Relaxed surfaces of Cu4OsGa3Te8 (P-4)

Miller indices refer to the conventional cell with roughly a = 6.0 Å, c = 11.8 Å. A slab's termination, or an adsorbate's site, needn't be the most stable one. Unless it was free, the lattice is the bulk crystal's, which may come from another functional.

A (110) slab (24 Cu, 18 Ga, 6 Os and 48 Te atoms), relaxed in r2SCAN with the first 32 atoms held:
96
Lattice="8.514 0 0 0 23.732 0 0 0 25.1433" pbc="T T F"
Te 2.125 7.334 11.447
Te 2.125 19.2 11.447
Ga 0 0 11.519
Cu 4.257 0 11.519
Te 6.337 1.502 11.469
Cu 0 5.933 11.519
Os 4.257 5.933 11.519
Ga 0 11.866 11.519
Cu 4.257 11.866 11.519
Te 6.337 13.368 11.469
Cu 0 17.799 11.519
Os 4.257 17.799 11.519
Te 2.177 1.502 11.569
Te 6.389 7.334 11.592
Te 2.177 13.368 11.569
Te 6.389 19.2 11.592
Cu 2.129 2.986 13.648
Ga 6.386 3.029 13.648
Te 0.072 4.532 13.645
Ga 2.129 8.837 13.648
Cu 6.386 8.88 13.648
Te 4.307 10.364 13.599
Cu 2.129 14.852 13.648
Ga 6.386 14.895 13.648
Te 0.072 16.398 13.645
Ga 2.129 20.703 13.648
Cu 6.386 20.746 13.648
Te 4.307 22.23 13.599
Te 4.185 4.532 13.651
Te 8.464 10.364 13.696
Te 4.185 16.398 13.651
Te 8.464 22.23 13.696
Te 6.462 1.652 6.988
Te 6.462 13.518 6.988
Te 2.127 1.584 7.124
Te 2.02 7.416 7.08
Te 6.335 7.398 7.135
Te 2.127 13.45 7.124
Te 2.02 19.282 7.08
Te 6.335 19.264 7.135
Os 8.459 6.012 7.384
Os 8.459 17.878 7.384
Ga 4.389 0.483 7.837
Cu 8.481 0.45 7.838
Ga 4.389 12.349 7.837
Cu 8.481 12.316 7.838
Cu 4.137 6.374 7.943
Cu 4.137 18.239 7.943
Cu 6.393 2.837 9.268
Cu 2.147 8.742 9.253
Ga 6.391 8.836 9.344
Cu 6.393 14.703 9.268
Cu 2.147 20.608 9.253
Ga 6.392 20.702 9.344
Ga 2.034 2.959 9.367
Te 8.392 4.516 9.425
Te 0.093 10.319 9.363
Te 4.188 10.327 9.447
Ga 2.034 14.825 9.367
Te 8.392 16.382 9.425
Te 0.093 22.185 9.363
Te 4.188 22.193 9.447
Te 4.302 4.408 9.482
Te 4.302 16.274 9.482
Te 6.605 7.203 15.581
Te 6.605 19.069 15.581
Ga 4.242 0.114 15.739
Te 1.994 1.491 15.721
Ga 4.242 11.98 15.739
Te 1.994 13.357 15.721
Te 2.107 7.306 15.802
Cu 8.368 11.838 15.846
Te 2.107 19.172 15.803
Cu 8.367 23.704 15.846
Te 6.377 1.624 15.865
Cu 4.311 5.953 15.889
Te 6.377 13.49 15.865
Cu 4.311 17.819 15.889
Os 0.124 5.555 16.117
Os 0.124 17.421 16.117
Ga 2.115 4.063 16.527
Ga 2.115 15.93 16.527
Cu 6.234 4.703 16.899
Cu 6.234 16.569 16.899
Ga 6.559 9.308 17.151
Ga 6.559 21.174 17.151
Cu 2.087 9.36 17.256
Cu 2.087 21.226 17.256
Te 4.292 10.414 17.869
Te 4.292 22.281 17.869
Te 4.066 4.654 18.131
Te 0.053 10.538 18.067
Te 4.066 16.52 18.131
Te 0.053 22.404 18.067
Te 8.28 4.301 18.249
Te 8.28 16.167 18.249

A (110) slab (24 Cu, 18 Ga, 6 Os and 48 Te atoms), relaxed in r2SCAN with the first 48 atoms held:
96
Lattice="8.514 0 0 0 23.732 0 0 0 25.1433" pbc="T T F"
Te 8.28 4.301 5.644
Te 8.28 16.167 5.644
Te 4.066 4.654 5.763
Te 0.053 10.538 5.826
Te 4.066 16.52 5.763
Te 0.053 22.404 5.826
Te 4.292 10.414 6.025
Te 4.292 22.281 6.024
Cu 2.087 9.36 6.637
Cu 2.087 21.226 6.637
Ga 6.559 9.308 6.742
Ga 6.559 21.174 6.742
Cu 6.234 4.703 6.995
Cu 6.234 16.569 6.995
Ga 2.115 4.063 7.367
Ga 2.115 15.93 7.367
Os 0.124 5.555 7.776
Os 0.124 17.421 7.776
Te 6.377 1.624 8.028
Cu 4.311 5.953 8.004
Cu 8.368 11.838 8.047
Te 6.377 13.49 8.028
Cu 4.311 17.819 8.004
Cu 8.367 23.704 8.047
Te 2.107 7.306 8.091
Te 2.107 19.172 8.091
Ga 4.242 0.114 8.154
Te 1.994 1.491 8.172
Ga 4.242 11.98 8.154
Te 1.994 13.357 8.172
Te 6.605 7.203 8.312
Te 6.605 19.069 8.312
Cu 2.129 2.986 10.245
Ga 6.386 3.029 10.245
Te 0.072 4.532 10.249
Te 4.185 4.532 10.242
Ga 2.129 8.837 10.245
Cu 6.386 8.88 10.245
Te 8.464 10.364 10.197
Cu 2.129 14.852 10.245
Ga 6.386 14.895 10.245
Te 0.072 16.398 10.249
Te 4.185 16.398 10.242
Ga 2.129 20.703 10.245
Cu 6.386 20.746 10.245
Te 8.464 22.23 10.197
Te 4.307 10.364 10.294
Te 4.307 22.23 10.294
Te 2.162 1.459 12.327
Cu 8.469 5.989 12.317
Te 2.162 13.325 12.327
Cu 8.469 17.855 12.317
Os 4.223 5.937 12.361
Te 6.323 7.39 12.354
Cu 4.257 11.837 12.392
Ga 8.494 11.831 12.384
Os 4.223 17.803 12.361
Te 6.323 19.256 12.354
Cu 4.257 23.703 12.392
Ga 8.494 23.697 12.384
Te 6.335 1.496 12.453
Te 2.113 7.372 12.492
Te 6.335 13.362 12.453
Te 2.113 19.238 12.492
Te 4.273 4.402 14.389
Te 8.367 4.544 14.423
Te 4.273 16.268 14.389
Te 8.367 16.41 14.423
Ga 1.993 2.962 14.495
Te 4.158 10.348 14.497
Ga 1.993 14.828 14.495
Te 4.158 22.214 14.497
Cu 6.385 2.863 14.632
Ga 6.352 8.855 14.622
Te 0.062 10.322 14.568
Cu 6.385 14.729 14.632
Ga 6.352 20.721 14.622
Te 0.062 22.188 14.568
Cu 2.124 8.757 14.703
Cu 2.124 20.623 14.703
Cu 4.1 6.356 15.943
Cu 4.1 18.222 15.943
Ga 4.356 0.531 16.078
Cu 8.45 0.477 16.066
Cu 8.45 12.343 16.066
Ga 4.356 12.397 16.078
Os 8.426 5.988 16.499
Os 8.426 17.854 16.499
Te 2.089 1.632 16.768
Te 1.99 7.382 16.843
Te 6.297 7.359 16.788
Te 2.089 13.498 16.768
Te 1.989 19.248 16.843
Te 6.297 19.225 16.788
Te 6.438 1.689 16.919
Te 6.438 13.555 16.919

A (110) slab with H added as an adsorbate (24 Cu, 18 Ga, 1 H, 6 Os and 48 Te atoms, net moment 0.2 μB), relaxed in r2SCAN with the first 48 atoms held:
97
Lattice="8.514 0 0 0 23.732 0 0 0 25.1433" pbc="T T F"
Te 8.28 4.301 5.644
Te 8.28 16.167 5.644
Te 4.066 4.654 5.763
Te 0.053 10.538 5.826
Te 4.066 16.52 5.763
Te 0.053 22.404 5.826
Te 4.292 10.414 6.025
Te 4.292 22.281 6.024
Cu 2.087 9.36 6.637
Cu 2.087 21.226 6.637
Ga 6.559 9.308 6.742
Ga 6.559 21.174 6.742
Cu 6.234 4.703 6.995
Cu 6.234 16.569 6.995
Ga 2.115 4.063 7.367
Ga 2.115 15.93 7.367
Os 0.124 5.555 7.776
Os 0.124 17.421 7.776
Te 6.377 1.624 8.028
Cu 4.311 5.953 8.004
Cu 8.368 11.838 8.047
Te 6.377 13.49 8.028
Cu 4.311 17.819 8.004
Cu 8.367 23.704 8.047
Te 2.107 7.306 8.091
Te 2.107 19.172 8.091
Ga 4.242 0.114 8.154
Te 1.994 1.491 8.172
Ga 4.242 11.98 8.154
Te 1.994 13.357 8.172
Te 6.605 7.203 8.312
Te 6.605 19.069 8.312
Cu 2.129 2.986 10.245
Ga 6.386 3.029 10.245
Te 0.072 4.532 10.249
Te 4.185 4.532 10.242
Ga 2.129 8.837 10.245
Cu 6.386 8.88 10.245
Te 8.464 10.364 10.197
Cu 2.129 14.852 10.245
Ga 6.386 14.895 10.245
Te 0.072 16.398 10.249
Te 4.185 16.398 10.242
Ga 2.129 20.703 10.245
Cu 6.386 20.746 10.245
Te 8.464 22.23 10.197
Te 4.307 10.364 10.294
Te 4.307 22.23 10.294
Te 2.23 1.472 12.322
Te 6.253 7.337 12.319
Te 2.205 13.335 12.324
Te 6.25 19.199 12.312
Os 4.211 5.827 12.43
Cu 8.392 5.917 12.39
Cu 4.281 11.829 12.395
Ga 0.014 11.867 12.358
Os 4.154 17.74 12.409
Cu 8.411 17.81 12.371
Ga 0.041 23.713 12.377
Cu 4.293 23.687 12.395
Te 6.37 1.486 12.478
Te 2.097 7.262 12.504
Te 6.352 13.367 12.472
Te 2.062 19.219 12.515
Te 0.005 4.38 14.448
Ga 2.256 2.975 14.498
Te 4.503 4.432 14.543
Te 4.171 10.331 14.491
Ga 2.133 14.83 14.501
Te 4.411 16.26 14.464
Te 8.474 16.346 14.467
Te 0.035 22.191 14.547
Te 4.154 22.169 14.476
Ga 6.378 8.784 14.557
Te 0.012 10.368 14.561
Ga 6.354 20.661 14.551
Cu 6.526 2.724 14.738
Cu 2.092 8.876 14.74
Cu 6.521 14.641 14.707
Cu 3.255 6.592 14.838
Cu 2.053 20.61 14.831
Os 0.372 6.903 14.861
Cu 3.141 18.395 14.875
Os 0.573 18.383 15.967
Ga 4.363 0.426 16.124
Cu 8.461 0.46 16.073
Ga 4.321 12.333 16.133
Cu 8.441 12.368 16.1
Te 6.817 7.066 16.405
Te 6.745 19.113 16.594
Te 2.118 1.587 16.751
Te 2.006 7.265 16.843
Te 2.089 13.494 16.785
Te 6.435 1.572 17.015
Te 6.399 13.492 16.987
Te 2.577 19.438 17.109
H 0.593 17.459 17.247

A (110) slab (24 Cu, 18 Ga, 6 Os and 48 Te atoms, net moment 0.1 μB), relaxed in r2SCAN with the first 48 atoms held:
96
Lattice="8.514 0 0 0 23.732 0 0 0 25.1433" pbc="T T F"
Te 8.28 4.301 5.644
Te 8.28 16.167 5.644
Te 4.066 4.654 5.763
Te 0.053 10.538 5.826
Te 4.066 16.52 5.763
Te 0.053 22.404 5.826
Te 4.292 10.414 6.025
Te 4.292 22.281 6.024
Cu 2.087 9.36 6.637
Cu 2.087 21.226 6.637
Ga 6.559 9.308 6.742
Ga 6.559 21.174 6.742
Cu 6.234 4.703 6.995
Cu 6.234 16.569 6.995
Ga 2.115 4.063 7.367
Ga 2.115 15.93 7.367
Os 0.124 5.555 7.776
Os 0.124 17.421 7.776
Te 6.377 1.624 8.028
Cu 4.311 5.953 8.004
Cu 8.368 11.838 8.047
Te 6.377 13.49 8.028
Cu 4.311 17.819 8.004
Cu 8.367 23.704 8.047
Te 2.107 7.306 8.091
Te 2.107 19.172 8.091
Ga 4.242 0.114 8.154
Te 1.994 1.491 8.172
Ga 4.242 11.98 8.154
Te 1.994 13.357 8.172
Te 6.605 7.203 8.312
Te 6.605 19.069 8.312
Cu 2.129 2.986 10.245
Ga 6.386 3.029 10.245
Te 0.072 4.532 10.249
Te 4.185 4.532 10.242
Ga 2.129 8.837 10.245
Cu 6.386 8.88 10.245
Te 8.464 10.364 10.197
Cu 2.129 14.852 10.245
Ga 6.386 14.895 10.245
Te 0.072 16.398 10.249
Te 4.185 16.398 10.242
Ga 2.129 20.703 10.245
Cu 6.386 20.746 10.245
Te 8.464 22.23 10.197
Te 4.307 10.364 10.294
Te 4.307 22.23 10.294
Te 2.25 1.476 12.323
Te 6.261 7.333 12.313
Te 2.243 13.343 12.325
Te 6.251 19.189 12.304
Ga 0.05 0.011 12.356
Os 4.217 5.83 12.429
Cu 8.399 5.915 12.393
Cu 4.306 11.824 12.394
Ga 0.047 11.873 12.357
Os 4.201 17.696 12.431
Cu 8.395 17.783 12.388
Cu 4.31 23.683 12.401
Te 6.376 1.5 12.479
Te 2.102 7.26 12.502
Te 6.374 13.363 12.479
Te 2.091 19.134 12.505
Te 0.009 16.254 14.445
Ga 2.266 2.984 14.498
Te 0.016 4.386 14.454
Te 4.512 4.436 14.541
Ga 6.415 8.776 14.549
Te 4.201 10.32 14.485
Ga 2.255 14.851 14.5
Te 4.504 16.299 14.543
Ga 6.456 20.622 14.542
Te 4.222 22.169 14.485
Te 0.042 10.367 14.555
Te 0.052 22.246 14.557
Cu 6.537 2.735 14.742
Cu 2.116 8.872 14.734
Cu 6.529 14.602 14.74
Cu 2.118 20.743 14.736
Cu 3.262 6.591 14.837
Cu 3.242 18.449 14.841
Os 0.385 6.91 14.864
Os 0.383 18.774 14.874
Ga 4.359 0.428 16.134
Cu 8.472 0.505 16.102
Ga 4.35 12.303 16.145
Cu 8.482 12.352 16.107
Te 6.832 7.069 16.412
Te 6.823 18.917 16.414
Te 2.132 1.615 16.768
Te 2.021 7.268 16.846
Te 2.126 13.488 16.775
Te 2.022 19.158 16.851
Te 6.426 1.591 17.022
Te 6.434 13.446 17.014

A (110) slab with S added as an adsorbate (24 Cu, 18 Ga, 6 Os, 1 S and 48 Te atoms, net moment 0.6 μB), relaxed in r2SCAN with the first 48 atoms held:
97
Lattice="8.514 0 0 0 23.732 0 0 0 25.1433" pbc="T T F"
Te 8.28 4.301 5.644
Te 8.28 16.167 5.644
Te 4.066 4.654 5.763
Te 0.053 10.538 5.826
Te 4.066 16.52 5.763
Te 0.053 22.404 5.826
Te 4.292 10.414 6.025
Te 4.292 22.281 6.024
Cu 2.087 9.36 6.637
Cu 2.087 21.226 6.637
Ga 6.559 9.308 6.742
Ga 6.559 21.174 6.742
Cu 6.234 4.703 6.995
Cu 6.234 16.569 6.995
Ga 2.115 4.063 7.367
Ga 2.115 15.93 7.367
Os 0.124 5.555 7.776
Os 0.124 17.421 7.776
Te 6.377 1.624 8.028
Cu 4.311 5.953 8.004
Cu 8.368 11.838 8.047
Te 6.377 13.49 8.028
Cu 4.311 17.819 8.004
Cu 8.367 23.704 8.047
Te 2.107 7.306 8.091
Te 2.107 19.172 8.091
Ga 4.242 0.114 8.154
Te 1.994 1.491 8.172
Ga 4.242 11.98 8.154
Te 1.994 13.357 8.172
Te 6.605 7.203 8.312
Te 6.605 19.069 8.312
Cu 2.129 2.986 10.245
Ga 6.386 3.029 10.245
Te 0.072 4.532 10.249
Te 4.185 4.532 10.242
Ga 2.129 8.837 10.245
Cu 6.386 8.88 10.245
Te 8.464 10.364 10.197
Cu 2.129 14.852 10.245
Ga 6.386 14.895 10.245
Te 0.072 16.398 10.249
Te 4.185 16.398 10.242
Ga 2.129 20.703 10.245
Cu 6.386 20.746 10.245
Te 8.464 22.23 10.197
Te 4.307 10.364 10.294
Te 4.307 22.23 10.294
Te 2.193 1.501 12.346
Cu 8.485 5.98 12.336
Te 6.342 7.375 12.327
Te 2.237 13.326 12.32
Te 6.261 19.209 12.318
Ga 0.014 0.018 12.35
Te 6.339 1.499 12.447
Os 4.232 5.938 12.351
Cu 4.303 11.813 12.404
Ga 0.033 11.852 12.373
Os 4.213 17.709 12.423
Cu 8.4 17.786 12.39
Cu 4.263 23.697 12.393
Te 2.122 7.366 12.493
Te 6.37 13.361 12.479
Te 2.097 19.141 12.506
Te 4.304 4.456 14.404
Te 0.009 16.249 14.442
Ga 2.011 3.037 14.505
Te 8.351 4.569 14.486
Te 0.098 10.331 14.546
Te 4.203 10.304 14.503
Ga 2.256 14.838 14.488
Te 4.498 16.301 14.528
Te 4.188 22.205 14.49
Cu 6.368 2.857 14.622
Ga 6.417 8.836 14.569
Ga 6.411 20.671 14.553
Te 0.029 22.273 14.567
Cu 2.128 8.757 14.678
Cu 6.521 14.606 14.734
Cu 2.095 20.759 14.736
Cu 3.243 18.456 14.835
Os 0.385 18.768 14.871
Cu 4.291 6.409 15.982
Ga 4.343 0.55 16.051
Cu 8.457 0.558 16.089
Ga 4.402 12.313 16.13
Cu 8.492 12.325 16.078
Te 6.82 18.935 16.395
Os 0.057 5.904 16.663
Te 2.149 13.462 16.749
Te 2.107 1.684 16.77
Te 2.119 7.383 16.826
Te 6.47 7.441 16.791
Te 2.02 19.164 16.845
Te 6.412 1.723 16.919
Te 6.476 13.457 17.015
S 8.442 4.522 18.212

A (110) slab (24 Cu, 18 Ga, 6 Os and 48 Te atoms, net moment 0.3 μB), relaxed in r2SCAN with the first 48 atoms held:
96
Lattice="8.514 0 0 0 23.732 0 0 0 25.1433" pbc="T T F"
Te 8.28 4.301 5.644
Te 8.28 16.167 5.644
Te 4.066 4.654 5.763
Te 0.053 10.538 5.826
Te 4.066 16.52 5.763
Te 0.053 22.404 5.826
Te 4.292 10.414 6.025
Te 4.292 22.281 6.024
Cu 2.087 9.36 6.637
Cu 2.087 21.226 6.637
Ga 6.559 9.308 6.742
Ga 6.559 21.174 6.742
Cu 6.234 4.703 6.995
Cu 6.234 16.569 6.995
Ga 2.115 4.063 7.367
Ga 2.115 15.93 7.367
Os 0.124 5.555 7.776
Os 0.124 17.421 7.776
Te 6.377 1.624 8.028
Cu 4.311 5.953 8.004
Cu 8.368 11.838 8.047
Te 6.377 13.49 8.028
Cu 4.311 17.819 8.004
Cu 8.367 23.704 8.047
Te 2.107 7.306 8.091
Te 2.107 19.172 8.091
Ga 4.242 0.114 8.154
Te 1.994 1.491 8.172
Ga 4.242 11.98 8.154
Te 1.994 13.357 8.172
Te 6.605 7.203 8.312
Te 6.605 19.069 8.312
Cu 2.129 2.986 10.245
Ga 6.386 3.029 10.245
Te 0.072 4.532 10.249
Te 4.185 4.532 10.242
Ga 2.129 8.837 10.245
Cu 6.386 8.88 10.245
Te 8.464 10.364 10.197
Cu 2.129 14.852 10.245
Ga 6.386 14.895 10.245
Te 0.072 16.398 10.249
Te 4.185 16.398 10.242
Ga 2.129 20.703 10.245
Cu 6.386 20.746 10.245
Te 8.464 22.23 10.197
Te 4.307 10.364 10.294
Te 4.307 22.23 10.294
Te 2.189 1.475 12.33
Cu 8.475 5.984 12.316
Te 6.333 7.382 12.346
Te 2.216 13.326 12.322
Te 6.253 19.211 12.324
Ga 0.008 0.003 12.352
Os 4.227 5.937 12.358
Ga 0.014 11.84 12.385
Cu 4.291 11.826 12.392
Os 4.212 17.702 12.427
Cu 8.391 17.785 12.393
Cu 4.27 23.693 12.398
Te 6.344 1.496 12.455
Te 2.116 7.367 12.489
Te 6.359 13.364 12.478
Te 2.095 19.133 12.505
Te 4.285 4.416 14.396
Te 8.376 4.544 14.425
Ga 2.012 2.978 14.5
Te 4.188 10.316 14.485
Ga 2.247 14.837 14.489
Te -0.001 16.252 14.452
Te 4.491 16.298 14.534
Te 4.173 22.212 14.507
Cu 6.388 2.863 14.634
Ga 6.381 8.828 14.617
Te 0.08 10.312 14.557
Ga 6.387 20.662 14.562
Te 0.017 22.25 14.566
Cu 2.136 8.76 14.688
Cu 6.517 14.599 14.738
Cu 2.092 20.747 14.738
Cu 3.255 18.464 14.834
Os 0.369 18.775 14.867
Cu 4.146 6.32 16.021
Ga 4.321 0.53 16.096
Cu 8.447 0.519 16.1
Ga 4.382 12.305 16.131
Cu 8.476 12.317 16.074
Te 6.818 18.943 16.414
Os 8.464 5.953 16.522
Te 2.129 13.458 16.748
Te 2.082 1.667 16.792
Te 2.007 7.38 16.823
Te 6.351 7.352 16.802
Te 2.01 19.134 16.842
Te 6.406 1.696 16.924
Te 6.458 13.448 17.017

A (110) slab with S added as an adsorbate (24 Cu, 18 Ga, 6 Os, 1 S and 48 Te atoms, net moment 0.4 μB), relaxed in r2SCAN with the first 48 atoms held:
97
Lattice="8.514 0 0 0 23.732 0 0 0 25.1433" pbc="T T F"
Te 6.462 1.652 5.738
Te 6.462 13.518 5.738
Te 2.02 7.416 5.83
Te 2.02 19.282 5.83
Te 2.127 1.584 5.874
Te 6.335 7.398 5.885
Te 2.127 13.45 5.874
Te 6.335 19.264 5.885
Os 8.459 6.012 6.134
Os 8.459 17.878 6.134
Ga 4.389 0.483 6.587
Cu 8.481 0.45 6.588
Ga 4.389 12.349 6.587
Cu 8.481 12.316 6.588
Cu 4.137 6.374 6.693
Cu 4.137 18.239 6.693
Cu 6.393 2.837 8.018
Cu 2.147 8.742 8.003
Cu 6.393 14.703 8.018
Cu 2.147 20.608 8.003
Ga 2.034 2.959 8.117
Ga 6.391 8.836 8.094
Te 0.093 10.319 8.113
Ga 2.034 14.825 8.117
Ga 6.392 20.702 8.094
Te 0.093 22.185 8.113
Te 4.302 4.408 8.232
Te 8.392 4.516 8.175
Te 4.188 10.327 8.197
Te 4.302 16.274 8.232
Te 8.392 16.382 8.175
Te 4.188 22.193 8.197
Te 6.337 1.502 10.219
Te 2.125 7.334 10.197
Te 6.337 13.368 10.219
Te 2.125 19.2 10.197
Ga 0 0 10.269
Cu 4.257 0 10.269
Te 2.177 1.502 10.319
Cu 0 5.933 10.269
Os 4.257 5.933 10.269
Te 6.389 7.334 10.342
Ga 0 11.866 10.269
Cu 4.257 11.866 10.269
Te 2.177 13.368 10.319
Cu 0 17.799 10.269
Os 4.257 17.799 10.269
Te 6.389 19.2 10.342
Cu 2.157 2.983 12.384
Ga 6.496 3.009 12.395
Te 4.252 4.532 12.372
Cu 6.384 8.894 12.412
Te 4.308 10.422 12.388
Cu 2.13 14.869 12.364
Ga 6.463 14.913 12.374
Te 4.207 16.44 12.396
Ga 2.084 20.726 12.45
Cu 6.369 20.785 12.36
Te 4.273 22.263 12.377
Te 0.128 4.547 12.47
Ga 2.131 8.856 12.452
Te 8.454 10.399 12.467
Te 0.084 16.429 12.458
Te 8.423 22.279 12.46
Te 6.603 7.196 14.337
Te 6.537 19.155 14.299
Te 2.083 1.516 14.478
Ga 4.259 12.061 14.547
Te 2.022 13.434 14.474
Cu 8.462 0.036 14.594
Ga 4.309 0.05 14.602
Te 6.437 1.649 14.636
Cu 4.366 5.876 14.646
Te 2.137 7.267 14.581
Cu 8.456 11.893 14.609
Te 6.459 13.59 14.644
Cu 4.374 17.784 14.643
Te 2.056 19.131 14.594
Os 0.114 5.562 14.934
Os 0.061 17.485 14.912
Ga 2.076 4.031 15.435
Ga 1.884 15.959 15.519
Cu 6.255 4.235 15.619
Cu 6.311 16.07 15.681
Ga 6.593 9.314 15.865
Cu 2.146 9.361 15.983
Cu 2.196 21.194 16.069
Ga 6.508 20.667 16.445
Te 4.341 10.437 16.622
Te 0.039 22.286 16.638
Te 4.366 22.262 16.743
Te 0.095 10.529 16.79
Te 4.058 16.491 16.83
Te 4.124 4.645 16.89
Te 8.263 4.457 17.132
Te 7.857 17.327 17.324
S 6.474 19.161 18.148

A (110) slab with S added as an adsorbate (24 Cu, 18 Ga, 6 Os, 1 S and 48 Te atoms, net moment 0.5 μB), relaxed in r2SCAN with the first 48 atoms held:
97
Lattice="8.514 0 0 0 23.732 0 0 0 25.1433" pbc="T T F"
Te 8.28 4.301 5.644
Te 8.28 16.167 5.644
Te 4.066 4.654 5.763
Te 0.053 10.538 5.826
Te 4.066 16.52 5.763
Te 0.053 22.404 5.826
Te 4.292 10.414 6.025
Te 4.292 22.281 6.024
Cu 2.087 9.36 6.637
Cu 2.087 21.226 6.637
Ga 6.559 9.308 6.742
Ga 6.559 21.174 6.742
Cu 6.234 4.703 6.995
Cu 6.234 16.569 6.995
Ga 2.115 4.063 7.367
Ga 2.115 15.93 7.367
Os 0.124 5.555 7.776
Os 0.124 17.421 7.776
Te 6.377 1.624 8.028
Cu 4.311 5.953 8.004
Cu 8.368 11.838 8.047
Te 6.377 13.49 8.028
Cu 4.311 17.819 8.004
Cu 8.367 23.704 8.047
Te 2.107 7.306 8.091
Te 2.107 19.172 8.091
Ga 4.242 0.114 8.154
Te 1.994 1.491 8.172
Ga 4.242 11.98 8.154
Te 1.994 13.357 8.172
Te 6.605 7.203 8.312
Te 6.605 19.069 8.312
Cu 2.129 2.986 10.245
Ga 6.386 3.029 10.245
Te 0.072 4.532 10.249
Te 4.185 4.532 10.242
Ga 2.129 8.837 10.245
Cu 6.386 8.88 10.245
Te 8.464 10.364 10.197
Cu 2.129 14.852 10.245
Ga 6.386 14.895 10.245
Te 0.072 16.398 10.249
Te 4.185 16.398 10.242
Ga 2.129 20.703 10.245
Cu 6.386 20.746 10.245
Te 8.464 22.23 10.197
Te 4.307 10.364 10.294
Te 4.307 22.23 10.294
Te 2.227 1.47 12.327
Te 6.257 7.345 12.321
Te 2.17 13.368 12.348
Cu 8.451 17.836 12.349
Te 6.293 19.22 12.32
Os 4.212 5.839 12.425
Cu 8.386 5.911 12.394
Cu 4.241 11.837 12.389
Ga 8.512 11.874 12.358
Os 4.196 17.759 12.392
Ga 0.031 23.719 12.376
Cu 4.291 23.689 12.397
Te 6.364 1.494 12.483
Te 2.09 7.26 12.5
Te 6.323 13.363 12.457
Te 2.104 19.22 12.51
Te 4.337 16.272 14.442
Ga 2.251 2.98 14.499
Te 0 4.386 14.458
Te 4.493 4.442 14.536
Te 4.152 10.34 14.483
Ga 2.035 14.884 14.523
Te 8.376 16.424 14.497
Ga 6.4 20.7 14.527
Te 4.194 22.193 14.507
Ga 6.367 8.806 14.554
Te 0.001 10.387 14.57
Te 0.08 22.205 14.563
Cu 6.517 2.735 14.742
Cu 2.076 8.88 14.729
Cu 6.448 14.684 14.653
Cu 2.103 20.64 14.685
Cu 3.253 6.607 14.832
Os 0.358 6.913 14.858
Cu 3.459 18.569 14.922
Ga 4.396 0.463 16.144
Cu 8.485 0.472 16.091
Ga 4.309 12.385 16.083
Cu 8.43 12.399 16.099
Te 6.802 7.082 16.4
Os 8.404 17.816 16.666
Te 6.288 19.239 16.683
Te 2.141 1.609 16.762
Te 1.995 7.266 16.836
Te 2.073 13.528 16.789
Te 6.384 13.55 16.948
Te 2.011 19.228 16.862
Te 6.47 1.605 17.032
S 8.348 16.364 18.16

A (110) slab (24 Cu, 18 Ga, 6 Os and 48 Te atoms), relaxed in r2SCAN with the first 48 atoms held:
96
Lattice="8.514 0 0 0 23.732 0 0 0 25.1433" pbc="T T F"
Te 6.462 1.652 5.738
Te 6.462 13.518 5.738
Te 2.02 7.416 5.83
Te 2.02 19.282 5.83
Te 2.127 1.584 5.874
Te 6.335 7.398 5.885
Te 2.127 13.45 5.874
Te 6.335 19.264 5.885
Os 8.459 6.012 6.134
Os 8.459 17.878 6.134
Ga 4.389 0.483 6.587
Cu 8.481 0.45 6.588
Ga 4.389 12.349 6.587
Cu 8.481 12.316 6.588
Cu 4.137 6.374 6.693
Cu 4.137 18.239 6.693
Cu 6.393 2.837 8.018
Cu 2.147 8.742 8.003
Cu 6.393 14.703 8.018
Cu 2.147 20.608 8.003
Ga 2.034 2.959 8.117
Ga 6.391 8.836 8.094
Te 0.093 10.319 8.113
Ga 2.034 14.825 8.117
Ga 6.392 20.702 8.094
Te 0.093 22.185 8.113
Te 4.302 4.408 8.232
Te 8.392 4.516 8.175
Te 4.188 10.327 8.197
Te 4.302 16.274 8.232
Te 8.392 16.382 8.175
Te 4.188 22.193 8.197
Te 6.337 1.502 10.219
Te 2.125 7.334 10.197
Te 6.337 13.368 10.219
Te 2.125 19.2 10.197
Ga 0 0 10.269
Cu 4.257 0 10.269
Te 2.177 1.502 10.319
Cu 0 5.933 10.269
Os 4.257 5.933 10.269
Te 6.389 7.334 10.342
Ga 0 11.866 10.269
Cu 4.257 11.866 10.269
Te 2.177 13.368 10.319
Cu 0 17.799 10.269
Os 4.257 17.799 10.269
Te 6.389 19.2 10.342
Cu 2.131 3.01 12.365
Ga 6.485 3.028 12.382
Te 4.239 4.537 12.378
Ga 2.109 8.845 12.444
Cu 6.376 8.895 12.405
Te 4.285 10.396 12.367
Cu 2.13 14.876 12.365
Ga 6.483 14.892 12.385
Te 4.237 16.403 12.378
Ga 2.109 20.713 12.443
Cu 6.377 20.758 12.407
Te 4.288 22.262 12.367
Te 0.106 4.569 12.473
Te 8.444 10.398 12.467
Te 0.105 16.435 12.473
Te 8.444 22.264 12.467
Te 6.576 7.212 14.343
Te 6.576 19.076 14.347
Ga 4.241 0.159 14.508
Te 2.005 1.551 14.462
Ga 4.236 12.024 14.509
Te 2.003 13.419 14.464
Cu 8.405 0.021 14.616
Te 6.399 1.68 14.63
Cu 4.336 5.897 14.65
Te 2.111 7.283 14.585
Cu 8.404 11.885 14.615
Te 6.396 13.541 14.629
Te 2.114 19.146 14.584
Cu 4.339 17.755 14.654
Os 0.083 5.577 14.939
Os 0.091 17.442 14.937
Ga 2.049 4.067 15.428
Ga 2.054 15.933 15.437
Cu 6.231 4.338 15.609
Cu 6.236 16.187 15.613
Ga 6.57 9.326 15.881
Ga 6.57 21.189 15.886
Cu 2.108 9.366 16.002
Cu 2.108 21.231 15.998
Te 4.307 10.442 16.619
Te 4.307 22.307 16.618
Te 0.068 10.548 16.808
Te 0.069 22.414 16.808
Te 4.091 4.646 16.894
Te 4.098 16.504 16.899
Te 8.234 4.458 17.133
Te 8.24 16.325 17.134
